Relaxed structures from a DFT study of the reaction Ga(CH3)3(g) → Ga(CH3)2* + CH3* (dissociative adsorption; Ga(CH3)2 goes to the As atom and CH3 to the Ga atom) at two bonded surface atoms (bare Ga and bare As) on clean GaAs(110)

They can include metastable forms and reference structures, such as a clean host or a free molecule. Learned potentials proposed many of the starting structures, and made any amorphous part.

A slab (As30C3Ga31H21), relaxed in r2SCAN+rVV10 with the first 24 atoms held:
85
Lattice="11.9806 0 0 0 11.2954 0 0 0 27.5" pbc="T T F"
H 0 0.529 6.033
H 3.994 0.529 6.033
H 7.987 0.529 6.033
H 1.997 3.73 6
H 5.99 3.73 6
H 9.984 3.73 6
H 0 6.176 6.033
H 3.994 6.176 6.033
H 7.987 6.176 6.033
H 1.997 9.378 6
H 5.99 9.378 6
H 9.984 9.378 6
As 0 1.412 7.282
As 3.994 1.412 7.282
As 7.987 1.412 7.282
Ga 1.997 2.824 7.282
Ga 5.99 2.824 7.282
Ga 9.984 2.824 7.282
As 0 7.06 7.282
As 3.994 7.06 7.282
As 7.987 7.06 7.282
Ga 1.997 8.472 7.282
Ga 5.99 8.472 7.282
Ga 9.984 8.472 7.282
Ga 3.993 5.574 9.243
Ga 7.989 5.576 9.245
Ga 11.978 5.576 9.245
Ga 0 11.22 9.242
Ga 3.994 11.218 9.239
Ga 7.987 11.22 9.242
As 1.995 4.163 9.291
As 5.992 4.163 9.291
As 9.984 4.161 9.292
As 1.997 9.807 9.291
As 5.99 9.807 9.291
As 9.984 9.809 9.294
As 3.993 1.321 11.261
As 7.99 1.315 11.269
As 11.978 1.315 11.269
Ga 1.991 2.738 11.257
Ga 5.996 2.738 11.257
Ga 9.984 2.742 11.262
As 3.993 6.959 11.268
As 7.99 6.965 11.271
As 11.977 6.965 11.271
Ga 1.996 8.379 11.253
Ga 5.991 8.379 11.254
Ga 9.984 8.391 11.267
As 1.994 4.188 13.242
As 5.992 4.189 13.242
As 1.992 9.796 13.243
As 5.995 9.796 13.244
As 9.984 4.186 13.251
Ga 3.993 5.613 13.35
As 9.984 9.82 13.271
Ga 0.009 11.233 13.328
Ga 3.993 11.203 13.288
Ga 7.977 11.233 13.329
Ga 7.989 5.615 13.351
Ga 11.978 5.615 13.351
Ga 1.93 2.383 14.821
Ga 6.057 2.383 14.821
Ga 9.984 2.357 14.811
Ga 9.984 7.99 14.85
Ga 1.995 8.054 14.943
Ga 5.992 8.053 14.943
As 3.994 1.241 15.383
As 8.004 1.15 15.497
As 11.964 1.15 15.497
As 3.993 6.791 15.485
As 7.991 6.801 15.509
As 11.976 6.802 15.509
H 2.118 9.953 16.101
H 5.878 9.959 16.105
C 2.344 9.838 17.172
C 5.644 9.838 17.173
H 2.558 8.796 17.425
H 5.426 8.793 17.417
Ga 3.994 10.922 17.523
H 6.536 10.148 17.719
H 1.449 10.156 17.709
H 3.11 1.604 18.909
H 4.881 1.599 18.914
C 3.994 0.966 18.961
H 3.99 0.466 19.932

A slab (As30C3Ga31H21), relaxed in r2SCAN+rVV10 with the first 24 atoms held:
85
Lattice="11.9806 0 0 0 11.2954 0 0 0 27.5" pbc="T T F"
H 0 0.529 6.033
H 3.994 0.529 6.033
H 7.987 0.529 6.033
H 1.997 3.73 6
H 5.99 3.73 6
H 9.984 3.73 6
H 0 6.176 6.033
H 3.994 6.176 6.033
H 7.987 6.176 6.033
H 1.997 9.378 6
H 5.99 9.378 6
H 9.984 9.378 6
As 0 1.412 7.282
As 3.994 1.412 7.282
As 7.987 1.412 7.282
Ga 1.997 2.824 7.282
Ga 5.99 2.824 7.282
Ga 9.984 2.824 7.282
As 0 7.06 7.282
As 3.994 7.06 7.282
As 7.987 7.06 7.282
Ga 1.997 8.472 7.282
Ga 5.99 8.472 7.282
Ga 9.984 8.472 7.282
Ga 0.002 5.578 9.245
Ga 3.989 5.579 9.248
Ga 7.989 5.578 9.245
Ga 0.001 11.215 9.238
Ga 3.999 11.216 9.237
Ga 7.981 11.213 9.234
As 1.995 4.159 9.292
As 5.989 4.167 9.288
As 9.985 4.162 9.288
As 1.999 9.811 9.292
As 5.99 9.8 9.296
As 9.983 9.807 9.299
Ga 5.979 2.734 11.245
Ga 9.996 2.718 11.239
As 0.007 1.3 11.27
As 3.992 1.306 11.267
As 7.984 1.316 11.259
Ga 2 2.733 11.258
As 0.006 6.979 11.265
As 3.988 6.978 11.266
As 7.984 6.969 11.265
Ga 2 8.405 11.273
Ga 5.986 8.393 11.278
Ga 9.981 8.388 11.275
As 2.015 4.193 13.231
As 5.975 4.224 13.203
As 9.989 4.199 13.191
Ga 7.946 11.149 13.249
Ga 0.015 5.604 13.319
Ga 7.986 5.625 13.343
As 5.975 9.726 13.303
As 2.007 9.813 13.295
As 9.982 9.789 13.306
Ga 4.036 11.209 13.317
Ga 11.978 11.217 13.333
Ga 3.991 5.664 13.361
Ga 1.994 2.381 14.799
Ga 10.115 2.436 14.785
Ga 5.858 2.458 14.795
Ga 9.953 7.916 14.868
Ga 2.017 7.961 14.867
As 7.98 1.36 15.264
Ga 5.991 8.213 15.279
As 0.026 1.162 15.5
As 3.969 1.168 15.483
As 7.969 6.731 15.486
As 0.006 6.771 15.488
As 4 6.786 15.524
H 7.297 9.89 16.276
C 6.353 9.567 16.741
H 10.043 10.096 16.727
H 5.599 10.352 16.765
Ga 7.977 0.136 17.439
H 6.515 9.1 17.712
C 9.601 10.366 17.689
H 9.373 9.456 18.248
H 10.353 10.934 18.241
H 5.861 1.275 18.287
C 6.824 1.026 18.733
H 7.299 1.95 19.069
H 6.657 0.387 19.602

A slab (As30C3Ga31H21), relaxed in r2SCAN+rVV10 with the first 24 atoms held:
85
Lattice="11.9806 0 0 0 11.2954 0 0 0 27.5" pbc="T T F"
H 0 0.529 6.033
H 3.994 0.529 6.033
H 7.987 0.529 6.033
H 1.997 3.73 6
H 5.99 3.73 6
H 9.984 3.73 6
H 0 6.176 6.033
H 3.994 6.176 6.033
H 7.987 6.176 6.033
H 1.997 9.378 6
H 5.99 9.378 6
H 9.984 9.378 6
As 0 1.412 7.282
As 3.994 1.412 7.282
As 7.987 1.412 7.282
Ga 1.997 2.824 7.282
Ga 5.99 2.824 7.282
Ga 9.984 2.824 7.282
As 0 7.06 7.282
As 3.994 7.06 7.282
As 7.987 7.06 7.282
Ga 1.997 8.472 7.282
Ga 5.99 8.472 7.282
Ga 9.984 8.472 7.282
Ga 4.003 5.571 9.244
Ga 7.981 5.57 9.239
Ga 11.978 5.57 9.238
Ga -0.001 11.221 9.242
Ga 3.995 11.216 9.231
Ga 7.986 11.224 9.244
As 1.998 4.166 9.291
As 5.991 4.152 9.305
As 9.982 4.162 9.291
As 1.997 9.806 9.292
As 5.991 9.807 9.292
As 9.983 9.809 9.291
As 4 1.342 11.231
Ga 1.996 8.365 11.247
As 7.986 1.325 11.263
As 11.977 1.325 11.264
Ga 1.992 2.746 11.261
Ga 9.978 2.747 11.266
Ga 6.004 2.76 11.306
As 3.997 6.949 11.28
As 7.99 6.955 11.266
As 11.976 6.954 11.265
Ga 5.996 8.373 11.253
Ga 9.982 8.382 11.256
As 1.99 9.819 13.225
As 6.015 9.825 13.236
As 9.966 9.83 13.237
Ga 4.006 11.207 13.215
As 6 4.107 13.332
As 2.008 4.178 13.267
As 9.971 4.173 13.268
Ga 7.951 5.58 13.329
Ga 11.973 5.583 13.331
Ga 11.969 11.232 13.31
Ga 7.987 11.293 13.344
Ga 4.048 5.576 13.354
Ga 1.875 2.344 14.82
Ga 9.943 2.335 14.833
Ga 1.987 7.996 14.8
Ga 6.004 8.007 14.82
Ga 9.985 8.006 14.802
As 4.031 1.32 15.24
Ga 6.151 2.736 15.384
As 7.998 1.128 15.497
As 11.927 1.124 15.493
As 3.992 6.841 15.49
As 7.997 6.817 15.479
As 11.977 6.81 15.477
H 1.419 9.997 16.594
H 6.409 10.098 16.642
Ga 3.901 10.717 16.746
C 5.944 3.751 17.059
H 5.021 4.332 17.057
H 6.785 4.433 17.19
C 2.181 10.038 17.377
C 5.623 10.057 17.399
H 5.531 9.045 17.798
H 2.299 9.056 17.84
H 5.926 3.051 17.898
H 1.79 10.732 18.127
H 5.958 10.715 18.208
